Relaxed point defects in Sn7Ca3Sr6Se16 (Pm-3n)

Each is one defect in a periodic cell, named by the atoms that it adds and removes. Nearby atoms may have rearranged, and its site needn't be the most stable one. Unless it was free, the lattice is the bulk crystal's, which may come from another functional.

One Se vacancy (Ca6Se31Sn14Sr12, charge +2), loosely relaxed in r2SCAN+rVV10:
63
Lattice="12.1713 0 0 0 12.1713 0 0 0 12.1713" pbc="T T T"
Se 3.066 9.055 0.049
Se 12.169 0.035 0.054
Se 9.085 3.136 0.142
Se -0.001 6.09 0.102
Se 3.099 3.105 0.153
Sn 3.233 2.94 2.917
Sn 8.939 2.968 2.935
Se 3.084 0.142 3.047
Se 9.069 0.196 3.044
Se 6.084 2.993 3.041
Sr 6.089 6.143 3.006
Sn 12.158 6.074 2.99
Se 3.026 6.203 2.968
Se 9.159 6.28 2.959
Sn 3.113 9.012 2.963
Sn 9.009 9.071 2.989
Se 6.124 9.216 3.004
Ca 6.083 12.159 3.039
Se 0.05 8.822 3.102
Sr 12.157 11.89 3.083
Se 12.166 0.05 6.043
Se 6.08 0.016 6.072
Sr 6.085 3.027 6.128
Sr 3.014 6.092 6.092
Se 6.082 6.091 6.069
Sr 9.149 6.106 6.084
Ca 12.167 9.09 6.119
Se 2.96 9.161 6.14
Sr 6.077 9.171 6.085
Se 9.194 9.177 6.057
Sn 3.05 12.159 6.115
Sn 9.109 12.168 6.113
Se 2.957 3.014 6.199
Se 9.211 3.028 6.183
Se 12.167 6.061 6.17
Ca 12.166 3.059 6.266
Sn 3.059 3.026 9.034
Sn 9.127 3.065 9.04
Se 12.154 9.089 9.046
Se 3.108 0.01 9.073
Se 12.153 3.046 9.101
Sr 6.082 6.11 9.147
Sn 12.165 6.135 9.095
Sn 3.051 9.102 9.064
Sn 9.104 9.136 9.081
Sr 0 12.144 9.09
Se 9.065 12.147 9.069
Ca 6.083 12.167 9.122
Se 6.074 2.985 9.172
Se 3.004 6.093 9.199
Se 9.158 6.06 9.186
Se 6.07 9.21 9.151
Sn 6.092 3.066 12.036
Sr 9.086 0.012 12.143
Sr 0.006 3.098 12.099
Sn 6.091 9.149 12.105
Se 9.094 9.084 12.141
Sr 12.166 9.086 12.124
Sr 3.08 12.157 12.147
Se 6.083 0.021 12.169
Ca 3.058 6.102 12.169
Se 6.087 6.076 12.16
Ca 9.113 6.128 12.158

One Se vacancy (Ca6Se31Sn14Sr12, charge -2, atomic moments summing to 0.9 μB), loosely relaxed in r2SCAN+rVV10:
63
Lattice="12.1713 0 0 0 12.1713 0 0 0 12.1713" pbc="T T T"
Sr 3.06 0.029 0.012
Sr 9.094 0.027 0.013
Se 12.161 0.045 0.014
Se 9.076 3.135 0.029
Ca 2.99 6.112 0.021
Ca 9.187 6.113 0.024
Sn 6.082 9.128 0.045
Sn 6.083 3.082 0.075
Sr 12.17 9.089 0.072
Se 3.064 6.163 2.943
Se 9.156 6.257 2.946
Ca 6.07 0.056 3.032
Se 5.988 3.006 2.952
Sn 9.227 3.08 3.011
Sn 2.946 3.188 3.001
Sr 6.109 6.126 2.983
Sn 9.218 9.038 3.009
Sn 2.927 9.086 3.043
Se 6.109 9.252 2.974
Se 3.082 0.041 3.076
Se 9.043 0.147 3.078
Sr 12.153 0.16 3.085
Se 0.021 9.254 3.132
Sn 12.131 3.778 3.171
Sn 9.109 0.037 6.04
Sn 3.015 0.06 6.017
Sr 6.095 3.045 6.015
Sr 2.962 6.099 6.001
Sr 9.205 6.095 6.005
Sr 6.077 9.189 6.036
Se 6.112 0.031 6.069
Se 0.023 0.07 6.095
Se 2.986 3.033 6.059
Se 6.087 6.116 6.072
Ca 12.167 9.109 6.055
Se 2.967 9.177 6.085
Se 9.188 9.174 6.087
Se 9.2 3.024 6.171
Se 12.168 6.122 6.208
Ca 0.005 3.128 6.256
Sr 0.006 0.007 9.114
Se 3.115 0.043 9.111
Ca 6.084 0.031 9.116
Se 6.159 3.004 9.097
Se 0.093 3.077 9.111
Sn 3.039 3.094 9.141
Sn 9.069 3.123 9.125
Sn 0.006 6.145 9.148
Sr 6.088 6.116 9.144
Se 12.119 9.14 9.076
Sn 3.068 9.151 9.115
Se 6.029 9.234 9.113
Sn 9.154 9.178 9.093
Se 9.063 12.117 9.108
Se 9.146 6.041 9.173
Se 3.029 6.134 9.175
Se 3.055 3.135 12.107
Sr 12.151 3.132 12.122
Se 0.007 6.111 12.137
Se 6.091 6.146 12.147
Se 6.077 0.06 12.164
Se 3.066 9.092 12.156
Se 9.103 9.093 12.153

One Se vacancy (Ca6Se31Sn14Sr12, charge +1, atomic moments summing to 0.4 μB), loosely relaxed in r2SCAN+rVV10:
63
Lattice="12.1713 0 0 0 12.1713 0 0 0 12.1713" pbc="T T T"
Se 12.162 0.023 0.032
Sr 12.17 3.093 0.007
Se 3.076 3.108 0.075
Se 9.088 3.124 0.075
Se 0 6.097 0.087
Se 3.065 9.06 0.051
Ca 6.076 0 3.033
Se 9.049 0.123 3.049
Sn 3.041 2.96 2.958
Se 6.079 2.982 3.01
Sn 9.098 2.971 2.961
Sn 0 6.075 2.998
Sr 6.09 6.1 3.006
Se 3.019 6.189 2.97
Se 9.175 6.23 2.958
Sn 3.081 9.04 2.977
Sn 9.04 9.069 2.993
Se 6.138 9.2 2.999
Se 3.082 0.092 3.056
Se 0.068 8.928 3.102
Sr 12.147 12.043 3.083
Sn 3.047 0 6.096
Se 6.077 0.008 6.073
Sn 9.113 0.002 6.093
Se 12.165 0.041 6.066
Sr 6.089 3.026 6.09
Sr 3.022 6.086 6.088
Se 6.087 6.09 6.071
Sr 9.151 6.092 6.078
Ca 12.17 9.112 6.103
Se 2.966 9.156 6.143
Sr 6.08 9.161 6.075
Se 9.193 9.165 6.058
Se 2.965 3.012 6.171
Se 9.22 3.019 6.168
Ca 0 3.055 6.219
Se 0.001 6.069 6.161
Se 12.145 9.1 9.048
Se 3.107 0.024 9.083
Ca 6.082 0.002 9.122
Sn 3.081 3.02 9.07
Sn 9.124 3.063 9.067
Se 12.16 3.06 9.109
Sr 6.085 6.096 9.143
Sn 12.168 6.118 9.106
Sn 3.054 9.102 9.073
Sn 9.117 9.139 9.084
Se 6.061 9.206 9.145
Se 9.064 12.14 9.076
Sr 12.17 12.158 9.095
Se 6.079 2.982 9.153
Se 3.011 6.11 9.196
Se 9.158 6.058 9.182
Sr 9.078 0.011 12.149
Sn 6.083 3.055 12.111
Sn 6.087 9.143 12.133
Se 9.097 9.075 12.141
Sr 12.168 9.094 12.141
Se 6.076 0.009 12.163
Ca 3.053 6.095 12.169
Se 6.086 6.084 12.16
Ca 9.118 6.104 12.158
Sr 3.075 12.168 12.158

One Se vacancy (Ca6Se31Sn14Sr12, charge -1, atomic moments summing to 0.5 μB), loosely relaxed in r2SCAN+rVV10:
63
Lattice="12.1713 0 0 0 12.1713 0 0 0 12.1713" pbc="T T T"
Sr 3.076 0.021 0.026
Sr 9.09 0.021 0.014
Se 12.167 0.065 0.031
Sn 6.078 9.113 0.049
Se 9.101 3.134 0.062
Se 3.05 9.073 0.1
Sr 12.162 9.107 0.053
Sn 6.084 3.018 0.152
Se 5.99 2.92 2.943
Sn 9.399 3.256 2.984
Se 3.05 5.914 2.964
Sr 6.097 6.024 3.002
Se 9.159 6.022 2.969
Se 6.259 9.175 2.995
Sn 9.104 9.229 3.048
Ca 6.093 12.167 3.025
Sr 0.011 0.129 3.091
Sn 2.707 3.208 3.14
Sn 12.127 5.265 3.106
Sn 2.865 9.2 3.063
Se 0.115 9.285 3.12
Se 3.102 11.979 3.095
Se 9.074 12.048 3.082
Se 12.156 6.014 5.884
Se 2.972 3.023 5.953
Sr 6.122 3.021 5.994
Ca 12.159 9.132 6.045
Se 9.187 9.165 6.033
Sn 3.037 0.018 6.074
Se 6.134 0.002 6.068
Sn 9.111 0.02 6.057
Se 0.047 0.078 6.091
Sr 3.003 6.092 6.055
Se 6.077 6.088 6.068
Sr 9.151 6.089 6.067
Sr 6.069 9.151 6.055
Se 9.249 3.029 6.161
Ca 0.023 3.069 6.212
Se 2.948 9.158 6.206
Sr 0.002 0.022 9.118
Ca 6.082 0.024 9.122
Se 3.106 0.109 9.123
Se 6.202 2.982 9.051
Se 0.129 3.093 9.114
Sn 9.04 3.128 9.109
Sr 6.077 6.07 9.143
Sn 3.076 9.132 9.129
Se 12.03 9.149 9.058
Se 5.941 9.208 9.13
Sn 9.158 9.209 9.126
Se 9.066 12.041 9.113
Sn 3.045 3.06 9.198
Se 9.141 5.965 9.181
Sn 12.169 6.095 9.159
Se 3.016 6.197 9.186
Se 3.032 3.121 12.015
Se 0.001 6.096 11.975
Se 9.103 9.085 12.106
Se 6.083 0.044 12.168
Sr 12.164 3.123 12.166
Ca 3.038 6.094 12.168
Se 6.088 6.147 12.167
Ca 9.136 6.1 12.168

One Se vacancy (Ca6Se31Sn14Sr12, charge -3, atomic moments summing to 0.5 μB), loosely relaxed in r2SCAN+rVV10:
63
Lattice="12.1713 0 0 0 12.1713 0 0 0 12.1713" pbc="T T T"
Sr 3.06 0.06 0.031
Sr 9.1 0.056 0.019
Se 9.075 3.155 0.016
Ca 2.969 6.119 0.028
Ca 9.198 6.121 0.021
Sn 6.077 3.085 0.127
Sn 6.078 9.134 0.057
Sr 12.168 9.101 0.055
Se 3.026 6.211 2.946
Se 9.146 6.263 2.935
Ca 6.076 0.074 3.034
Se 6.046 2.997 2.953
Sn 9.306 3.097 2.982
Sn 2.823 3.153 3.008
Sr 6.086 6.104 2.985
Sn 9.226 9.028 3.003
Sn 2.917 9.052 3.039
Se 6.093 9.252 2.974
Se 3.091 0.094 3.091
Sr 12.159 0.148 3.078
Se 9.049 0.162 3.08
Sn 12.149 3.463 3.149
Se 0.005 9.237 3.115
Sn 3.012 0.078 6.027
Sn 9.128 0.069 6.034
Sr 6.097 3.045 6.009
Sr 2.958 6.09 6.001
Sr 9.214 6.081 5.987
Ca 12.168 9.115 6.046
Sr 6.079 9.186 6.033
Se 0.03 0.038 6.1
Se 6.117 0.028 6.075
Se 6.086 6.12 6.072
Se 2.973 9.172 6.084
Se 9.186 9.168 6.089
Se 3.014 3.027 6.188
Se 9.177 3.019 6.228
Ca 0.008 3.147 6.209
Se 12.17 6.161 6.189
Sr 0.006 0.02 9.103
Se 3.12 0.042 9.129
Ca 6.085 0.042 9.122
Se 6.143 3.004 9.096
Se 0.068 3.076 9.088
Sn 3.046 3.08 9.134
Sn 9.083 3.109 9.118
Sn 0.002 6.142 9.127
Sr 6.087 6.111 9.143
Sn 3.067 9.143 9.109
Se 12.122 9.146 9.065
Se 6.031 9.237 9.109
Sn 9.16 9.169 9.084
Se 9.06 12.135 9.114
Se 3.032 6.147 9.176
Se 9.141 6.069 9.163
Sr 12.164 3.161 12.113
Se 0.001 6.142 12.099
Se 6.084 6.158 12.147
Se 12.165 0.038 12.159
Se 6.08 0.057 12.169
Se 3.078 3.152 12.155
Se 3.068 9.107 12.153
Se 9.1 9.108 12.153

One Sr vacancy (Ca6Se32Sn14Sr11, charge -2), relaxed in r2SCAN+rVV10:
63
Lattice="12.1713 0 0 0 12.1713 0 0 0 12.1713" pbc="T T T"
Sn 5.984 2.945 0
Sr 0.073 3.023 0
Se 3.115 3.123 0.017
Ca 3.066 6.08 -0.001
Se 9.138 9.062 0.002
Sn 5.983 9.218 -0.001
Sr 0.044 0.001 3.017
Sn 3.071 2.956 2.97
Se 6.084 2.968 3.015
Sn 9.151 3.035 3.003
Sn 0.051 6.085 3.021
Se 3.012 6.062 2.982
Sr 6.075 6.085 2.997
Se 9.149 6.086 2.969
Sn 9.127 9.141 3.001
Sn 3.048 9.242 2.999
Se 6.09 9.195 3.018
Ca 6.033 12.167 2.967
Se 9.051 0.002 3.076
Se 12.165 3.072 3.115
Se 0 9.102 3.107
Se 3.111 12.155 3.071
Se 2.973 9.153 6.035
Se 6.098 0.001 6.08
Sn 9.127 0.002 6.083
Se 12.162 0.002 6.081
Ca 0.014 3.032 6.086
Se 2.982 3.018 6.102
Sr 6.082 3.006 6.084
Se 9.204 3.022 6.078
Se 0.009 6.088 6.083
Sr 3.02 6.085 6.085
Se 6.095 6.087 6.082
Sr 9.165 6.09 6.08
Ca 0.012 9.143 6.082
Sr 6.076 9.167 6.082
Se 9.195 9.157 6.087
Sn 3.05 12.169 6.084
Sr 0.056 0.003 9.145
Se 9.062 0.018 9.089
Se 6.058 2.978 9.15
Se 12.144 3.077 9.06
Sn 0.056 6.087 9.144
Se 0.068 9.103 9.051
Se 3.124 12.142 9.1
Ca 6.044 0.003 9.194
Sn 3.08 2.961 9.195
Sn 9.16 3.046 9.158
Se 3.011 6.04 9.192
Sr 6.076 6.09 9.168
Se 9.149 6.101 9.189
Sn 3.032 9.246 9.218
Se 6.153 9.205 9.15
Sn 9.105 9.156 9.162
Se 3.106 9.036 12.13
Se 6.017 0.006 12.166
Sr 9.061 0.007 12.167
Se 12.097 0.002 12.167
Se 9.144 3.123 12.166
Se 0.003 6.088 12.168
Se 6.099 6.095 12.168
Ca 9.128 6.09 12.168
Sr 0.07 9.153 12.164

One Ca vacancy (Ca5Se32Sn14Sr12, charge -2), relaxed in r2SCAN+rVV10:
63
Lattice="12.1713 0 0 0 12.1713 0 0 0 12.1713" pbc="T T T"
Sr 0.079 3.122 0.001
Se 12.07 6.088 0.016
Sn 6.021 9.051 -0.001
Se 9.152 9.084 0.003
Ca 6.078 -0.001 3.02
Se 6.08 2.975 3.016
Sn 3.045 3.134 2.987
Sn 9.135 3.082 3.009
Sn 0.068 6.085 2.962
Se 2.971 6.052 2.997
Sr 6.011 6.083 2.963
Se 9.112 6.087 2.987
Sn 3.044 9.074 2.979
Sn 9.131 9.093 2.997
Se 6.086 9.191 3.014
Sr 0.014 0 3.065
Se 9.062 0.004 3.069
Se 12.162 3.067 3.11
Se 0 9.105 3.101
Se 3.113 12.127 3.074
Sn 3.045 0 6.082
Se 6.095 0.002 6.082
Sn 9.132 0.002 6.084
Se 12.168 0.002 6.082
Se 2.975 3.008 6.075
Sr 6.075 3.022 6.084
Se 9.198 3.018 6.079
Ca 0.008 3.062 6.087
Sr 2.994 6.083 6.087
Se 6.083 6.089 6.081
Sr 9.153 6.089 6.082
Se 12.157 6.088 6.103
Ca 0.008 9.113 6.082
Se 2.97 9.16 6.056
Sr 6.071 9.153 6.081
Se 9.191 9.159 6.089
Sr 0.023 0.003 9.1
Se 3.125 0.01 9.091
Ca 6.085 0.007 9.145
Se 9.072 0.013 9.098
Se 12.158 3.071 9.066
Se 0.056 9.107 9.056
Se 6.138 9.203 9.148
Se 6.072 2.988 9.152
Sn 3.06 3.109 9.214
Sn 9.147 3.092 9.166
Sn 0.078 6.087 9.192
Se 2.97 6.091 9.179
Sr 6.014 6.094 9.199
Se 9.111 6.098 9.174
Sn 3.025 9.051 9.206
Sn 9.105 9.105 9.155
Se 3.123 9.07 12.149
Se 0.008 0.003 12.168
Se 6.108 0.012 12.168
Sr 9.107 0.007 12.168
Se 3.119 3.09 12.164
Sn 6.016 3.117 12.17
Se 9.149 3.1 12.168
Se 6.202 6.092 12.167
Ca 9.136 6.09 12.168
Sr 0.082 9.054 12.164
Sr 3.101 12.166 12.168

One Ca vacancy (Ca5Se32Sn14Sr12, charge -1, atomic moments summing to 0.7 μB), relaxed in r2SCAN+rVV10:
63
Lattice="12.1713 0 0 0 12.1713 0 0 0 12.1713" pbc="T T T"
Sn 6.021 3.124 0.002
Se 9.133 3.099 0.004
Se 6.191 6.094 -0.001
Se 12.074 6.085 0.017
Sn 6.025 9.045 0.001
Se 9.133 9.087 0.013
Se 6.055 2.976 3.009
Sn 9.141 3.087 3.007
Sn 3.043 3.156 2.991
Se 2.972 6.043 2.989
Sn 0.053 6.083 2.954
Sr 6.02 6.086 2.969
Se 9.118 6.079 2.99
Sn 3.028 9.075 2.978
Sn 9.13 9.094 2.99
Se 6.093 9.197 3.008
Ca 6.082 12.169 3.026
Se 0.007 3.065 3.106
Se 0.032 9.095 3.098
Se 3.112 12.122 3.08
Sr 0.005 12.167 3.062
Se 9.058 12.167 3.077
Se 2.977 9.175 6.042
Se 0.003 -0.001 6.082
Sn 3.046 -0.001 6.081
Se 6.09 0.001 6.085
Sn 9.133 0.004 6.083
Se 2.982 2.997 6.058
Sr 6.086 3.021 6.088
Se 9.199 3.011 6.082
Ca 0.003 3.061 6.087
Sr 2.994 6.087 6.082
Se 6.081 6.089 6.083
Sr 9.158 6.088 6.084
Se 12.163 6.087 6.106
Ca 0.007 9.11 6.083
Sr 6.08 9.155 6.088
Se 9.189 9.17 6.092
Se 3.123 0.021 9.073
Ca 6.088 0.006 9.142
Se 9.071 0.008 9.089
Se 12.147 3.068 9.06
Se 0.071 9.096 9.057
Sn 9.108 9.112 9.147
Sr 0.016 12.17 9.1
Se 6.037 2.989 9.172
Sn 3.072 3.126 9.227
Sn 9.158 3.099 9.165
Sn 0.064 6.084 9.188
Se 2.968 6.082 9.168
Sr 6.017 6.098 9.198
Se 9.119 6.087 9.174
Sn 3.019 9.05 9.203
Se 6.143 9.206 9.172
Se 0.012 0.001 12.168
Se 6.1 0.014 12.169
Sr 9.11 0.006 12.169
Sr 0.072 3.12 12.168
Se 3.129 3.091 12.17
Ca 9.138 6.089 12.169
Sr 0.079 9.05 12.163
Se 3.134 9.078 12.156
Sr 3.095 12.168 12.162

One Sn vacancy (Ca6Se32Sn13Sr12, charge -2), loosely relaxed in r2SCAN+rVV10:
63
Lattice="12.1713 0 0 0 12.1713 0 0 0 12.1713" pbc="T T T"
Sr 0.023 3.066 0.001
Se 3.088 3.105 0.023
Sn 6.047 9.144 0
Se 9.117 9.066 0.001
Se 6.087 2.973 3.008
Sn 9.135 3.038 3.049
Se 3 6.034 2.972
Sr 6.064 6.083 3.013
Se 9.138 6.083 2.966
Se 6.1 9.19 3.011
Sr 0.054 0.003 3.114
Se 9.07 0.002 3.054
Sn 3.047 2.967 3.131
Se 12.159 3.074 3.111
Sn 0.045 6.086 3.06
Se 12.17 9.106 3.104
Sn 9.116 9.151 3.051
Se 3.126 12.141 3.069
Ca 6.06 12.166 3.104
Sn 3.026 9.26 3.172
Se 2.958 9.16 6.045
Sn 9.13 0.003 6.082
Se 12.11 0.009 6.085
Ca 0.028 2.979 6.087
Se 2.964 3.012 6.102
Sr 6.032 2.961 6.08
Se 9.189 3.032 6.077
Sr 3.002 6.085 6.086
Se 6.09 6.081 6.082
Sr 9.157 6.089 6.079
Se 12.161 6.09 6.082
Se 9.183 9.147 6.086
Ca 0.03 9.203 6.082
Sr 6.027 9.202 6.082
Se 6.155 12.167 6.074
Ca 6.068 0.002 9.049
Sn 3.07 2.939 9.016
Sr 0.065 0.003 9.053
Se 9.082 0.016 9.11
Se 6.056 2.98 9.15
Sn 9.156 3.035 9.105
Se 12.131 3.074 9.066
Sn 0.05 6.086 9.107
Se 0.057 9.102 9.055
Sn 3.022 9.233 9.056
Sn 9.104 9.152 9.109
Se 3.136 12.152 9.097
Se 3.004 6.059 9.201
Sr 6.068 6.087 9.152
Se 9.142 6.103 9.19
Se 6.154 9.197 9.156
Se 3.086 9.05 12.108
Se 0.002 0.001 12.169
Se 6.103 -0.001 12.163
Sr 9.11 0.007 12.168
Sn 6.042 3.023 12.169
Se 9.12 3.118 12.166
Se 0.003 6.088 12.168
Ca 3.046 6.08 12.17
Se 6.086 6.085 12.168
Ca 9.128 6.089 12.167
Sr 0.023 9.107 12.166
Sr 3.085 12.162 12.169

One interstitial Se atom (Ca6Se33Sn14Sr12, charge -2), loosely relaxed in r2SCAN+rVV10:
65
Lattice="12.1713 0 0 0 12.1713 0 0 0 12.1713" pbc="T T T"
Se 0.002 0.003 0.015
Sr 9.144 0.052 0.005
Se 12.118 6.122 0.044
Sr 0.012 9.142 0.034
Se 3.084 9.127 0.144
Sr 3.11 0.141 0.175
Sr 0.155 3.114 0.166
Se 9.217 3.146 0.157
Se 2.104 2.099 2.165
Se 2.773 6.065 2.717
Se 6.075 2.755 2.756
Sr 5.965 5.997 2.916
Se 9.02 6.27 2.891
Se 6.289 9.085 2.94
Sn 9.009 3.073 3.024
Sn 12.029 6.08 2.989
Sn 9.125 9.098 3.019
Ca 6.189 12.035 3.012
Sr 0.122 0.134 3.125
Se 9.124 0.168 3.079
Sn 3.005 8.993 3.062
Se 0.145 9.2 3.126
Se 3.349 11.619 3.316
Se 11.636 3.291 3.351
Sn 3.545 3.53 3.544
Sr 6.011 2.944 5.946
Se 9.147 9.093 5.902
Sr 2.942 5.955 5.968
Se 6.017 6.02 5.99
Sr 9.103 6.014 5.993
Sr 6.006 9.108 5.997
Se 2.781 2.76 6.114
Ca 12.12 9.106 6.081
Sn 2.986 12.037 6.088
Se 0.085 12.114 6.133
Se 6.229 12.113 6.062
Sn 9.089 12.149 6.059
Ca 12.055 3.015 6.201
Se 12.113 6.067 6.187
Se 9.103 2.957 6.291
Se 2.904 9.002 6.268
Se 6.249 2.921 9.005
Sn 3.055 2.994 9.034
Se 0.142 3.082 9.146
Sn 9.092 3.062 9.141
Se 9.094 5.91 9.126
Sr 6.019 6.024 9.072
Sn 12.158 6.063 9.092
Se 2.958 6.259 9.066
Sn 3.038 9.12 9.099
Se 12.002 9.107 9.061
Se 5.907 9.158 9.081
Sn 9.149 9.166 9.13
Se 9.07 11.991 9.099
Ca 6.08 12.131 9.104
Sr 0.042 0.011 9.154
Se 3.131 0.113 9.239
Se 3.301 3.329 11.675
Sn 6.079 2.993 12.018
Ca 3.022 6.182 12.015
Se 9.107 9.072 11.985
Se 6.124 0.072 12.112
Ca 9.113 6.087 12.101
Se 6.07 6.211 12.084
Sn 6.06 9.094 12.129

One interstitial Se atom (Ca6Se33Sn14Sr12, charge -1, atomic moments summing to 0.6 μB), loosely relaxed in r2SCAN+rVV10:
65
Lattice="12.1713 0 0 0 12.1713 0 0 0 12.1713" pbc="T T T"
Sr 0.037 3.077 0.018
Se 12.161 6.086 0.028
Sr -0.001 9.1 0.012
Sr 3.07 0.009 0.055
Se 9.136 3.132 0.149
Se 3.074 9.055 0.165
Se 1.891 1.911 1.944
Se 2.985 5.945 2.848
Se 9.131 6.31 2.942
Se 5.972 2.857 2.984
Sn 8.961 3.035 3.023
Sr 6.099 6.033 2.955
Sn 12.03 6.042 3.026
Sn 3.006 8.958 3.047
Se 6.305 9.104 2.993
Sn 9.13 9.129 3.026
Ca 6.137 12.061 3.04
Sr 12.165 0.026 3.083
Se 9.059 0.186 3.069
Se 0.154 9.131 3.114
Se 11.583 3.243 3.289
Sn 3.359 3.338 3.335
Se 3.296 11.574 3.25
Se 2.876 2.987 5.949
Se 6.043 6.044 6.031
Sr 2.966 6.101 6.023
Se 9.179 9.136 5.962
Sn 3.018 12.037 6.044
Sr 6.048 2.969 6.094
Ca 12.071 3.042 6.134
Sr 9.134 6.059 6.058
Se 12.14 6.101 6.136
Sr 6.069 9.135 6.054
Ca 12.151 9.132 6.079
Se 6.167 12.14 6.101
Se 0.062 12.16 6.089
Sn 9.099 12.168 6.088
Se 9.117 2.999 6.299
Se 2.954 9.126 6.308
Sn 3.039 3.034 8.98
Se 6.306 2.961 9.13
Se 0.179 3.074 9.068
Sn 9.141 3.079 9.147
Sn 0.011 6.097 9.102
Sr 6.064 6.081 9.12
Se 3.004 6.273 9.092
Se 12.052 9.106 9.057
Sn 3.043 9.159 9.139
Se 5.967 9.187 9.135
Sn 9.145 9.177 9.134
Se 9.065 12.012 9.092
Sr 0.025 12.169 9.101
Ca 6.08 12.15 9.132
Se 3.124 0.11 9.15
Se 9.14 5.937 9.166
Se 3.247 3.267 11.601
Sn 6.053 3.035 12.022
Se 9.102 9.068 12.035
Ca 3.042 6.123 12.054
Se 6.101 6.143 12.125
Ca 9.133 6.088 12.136
Se 12.102 12.11 12.111
Se 6.084 0.036 12.157
Sr 9.097 0.025 12.163
Sn 6.088 9.112 12.164

One interstitial Sr atom (Ca6Se32Sn14Sr13, charge +2), relaxed in r2SCAN+rVV10:
65
Lattice="12.1713 0 0 0 12.1713 0 0 0 12.1713" pbc="T T T"
Sr 12.115 3.053 0.012
Se 12.135 6.072 0.025
Sn 6.087 9.12 0.011
Se 9.049 9.074 0.024
Sr 12.11 9.071 0.002
Se 6.016 11.937 0.01
Sr 9.047 12.16 0.015
Se 3.025 8.895 0.087
Sr 4.564 1.911 1.507
Se 2.993 6.029 3
Sr 6.101 5.989 3.036
Se 9.168 5.972 2.966
Sn 3.038 9.124 2.998
Sn 9.108 9.152 3.049
Se 3.187 11.91 2.95
Sn 9.179 3.078 3.149
Sn 12.075 6.203 3.05
Se 0.071 9.096 3.11
Se 6.17 9.066 3.069
Se 9.156 12.036 3.084
Sr 0.08 12.159 3.057
Se 0.049 3.098 3.169
Se 6.494 2.921 3.269
Ca 6.306 11.9 3.295
Sn 2.654 3.392 3.4
Se 2.916 3.119 6.013
Se 0.039 0.002 6.074
Se 9.21 3.025 6.057
Ca 12.143 3.06 6.118
Se 6.062 6.068 6.092
Sr 9.144 6.102 6.082
Se 12.153 6.113 6.094
Sr 2.993 6.174 6.111
Sr 6.088 9.127 6.147
Ca 12.157 9.135 6.095
Se 9.187 9.171 6.121
Sn 3.021 12.108 6.088
Sn 9.157 12.123 6.127
Sr 6.061 3.002 6.172
Se 2.968 9.218 6.172
Se 6.12 12.146 6.177
Se 3.1 0.076 8.962
Sn 9.245 3.062 9.007
Se 9.049 0.024 9.112
Se 0.025 3.067 9.053
Sn 2.917 3.099 9.078
Sn 12.132 6.141 9.112
Sr 6.083 6.153 9.124
Sn 3.015 9.079 9.098
Sn 9.124 9.141 9.116
Se 12.138 9.097 9.065
Ca 6.088 12.155 9.144
Sr 12.135 12.163 9.079
Se 6.196 3.025 9.17
Se 3.011 6.147 9.19
Se 9.156 6.099 9.184
Se 6.046 9.216 9.209
Se 2.854 3.089 11.772
Sn 6.493 3.334 11.783
Sr 2.898 11.827 11.906
Se 9.12 3.151 12.056
Ca 2.976 5.999 12.145
Se 6.127 5.985 12.137
Ca 9.162 6.128 12.159
Se 12.102 12.155 12.159

One interstitial Sr atom (Ca6Se32Sn14Sr13, charge +1, atomic moments summing to 0.6 μB), relaxed in r2SCAN+rVV10:
65
Lattice="12.1713 0 0 0 12.1713 0 0 0 12.1713" pbc="T T T"
Sr 9.039 0.009 0.049
Sr 0.01 3.044 0.023
Se 6.06 6.009 0.027
Ca 9.152 6.076 0.04
Sn 6.076 9.062 0.016
Se 9.047 9.051 0.04
Sr 12.106 9.066 0.007
Se 12.148 6.073 0.088
Se 3.019 8.922 0.126
Se 9.325 3.099 0.466
Sr 4.847 2.143 1.208
Se 3.247 12.082 2.85
Sr 6.126 5.992 3.048
Se 9.198 6.014 3.024
Se 3.026 6.053 2.989
Sn 12.122 6.191 3.037
Sn 3.08 9.195 2.967
Se 0.06 9.103 3.117
Se 6.155 9.083 3.066
Sn 9.12 9.159 3.051
Se 9.155 12.051 3.12
Sr 0.1 12.164 3.051
Se 0.158 3.086 3.172
Sn 9.254 3.08 3.208
Ca 6.263 11.946 3.244
Se 6.579 2.92 3.263
Sn 2.775 3.33 3.276
Se 2.917 3.076 5.897
Se 0.065 0 6.073
Sr 6.052 2.982 6.097
Ca 12.121 3.05 6.144
Sr 3 6.138 6.096
Se 6.068 6.059 6.1
Sr 9.14 6.095 6.128
Sr 6.076 9.106 6.141
Ca 12.153 9.128 6.101
Se 9.18 9.166 6.129
Sn 2.991 12.11 6.068
Se 6.153 12.117 6.147
Se 12.154 6.095 6.161
Se 2.959 9.195 6.213
Sn 9.1 12.123 6.161
Se 9.167 3.028 6.344
Se 3.01 0.097 8.933
Se 5.624 2.933 8.953
Sn 2.905 3.005 8.985
Sn 9.183 3.116 9.102
Se 11.926 3.056 9.091
Sr 6.076 6.069 9.145
Sn 12.124 6.122 9.113
Sn 3.048 9.029 9.095
Se 12.051 9.084 9.069
Sn 9.129 9.159 9.132
Se 8.979 12.132 9.144
Ca 6.009 12.152 9.128
Sr 12.061 12.154 9.083
Se 9.171 6.079 9.222
Se 3.008 6.206 9.182
Se 5.963 9.173 9.202
Sn 6.899 3.445 11.379
Se 2.841 3.103 11.667
Sr 2.913 11.881 11.915
Ca 2.997 6.008 12.148
Se 6.022 11.909 12.144
Se 12.105 12.133 12.156
